Relaxed surfaces of V3O7 (C2/m)

Miller indices refer to the conventional cell with roughly a = 19.1 Å, b = 3.6 Å, c = 10.2 Å, beta = 100.6°. A slab's termination, or an adsorbate's site, needn't be the most stable one. Unless it was free, the lattice is the bulk crystal's, which may come from another functional.

A (001) slab (42 O and 18 V atoms, net moment 5.9 μB), relaxed in r2SCAN with the first 22 atoms held:
60
Lattice="3.5591 0 0 -1.7796 9.7091 0 0 0 32.8257" pbc="T T F"
O 0 0.022 13.344
O 1.78 6.108 13.339
O 0 3.57 13.363
V 0 0.016 14.973
V 0 3.58 14.989
V 1.78 6.14 14.985
O 1.78 0.01 15.302
O 0 5.633 15.254
O 1.78 4.035 15.415
O 1.78 7.78 15.399
O 0 1.927 15.451
O 0 0.04 17.426
O 0 3.786 17.411
O 1.78 5.893 17.374
O 0 7.81 17.524
O 1.78 2.188 17.572
V 0 1.68 17.84
V 1.78 4.24 17.837
V 1.78 7.805 17.852
O 0 1.712 19.487
O 1.78 4.25 19.463
O 1.78 7.799 19.481
O 1.78 0 7.243
O 0 1.953 7.348
O 1.78 4.058 7.332
O 0 5.651 7.334
O 1.78 7.757 7.351
V 1.78 9.705 7.715
V 0 3.578 7.765
V 1.78 6.131 7.774
O 1.78 9.707 9.333
O 0 3.634 9.401
O 1.78 6.077 9.405
O 1.78 0 11.34
V 0 0.004 11.36
O 0 1.906 11.353
V 0 3.551 11.357
O 1.78 4.018 11.388
O 0 5.684 11.38
V 1.78 6.162 11.39
O 1.78 7.804 11.367
V 0 1.658 21.435
O 1.78 2.137 21.446
O 0 3.803 21.437
O 0 0.016 21.458
V 1.78 4.27 21.468
O 1.78 5.914 21.473
O 0 7.82 21.485
V 1.78 7.816 21.466
O 0 1.744 23.421
O 1.78 4.187 23.425
O 1.78 7.822 23.493
V 0 1.689 25.052
V 1.78 4.243 25.06
V 1.78 7.824 25.111
O 0 0.063 25.474
O 1.78 2.17 25.492
O 0 3.763 25.493
O 1.78 5.868 25.478
O 0 7.821 25.583
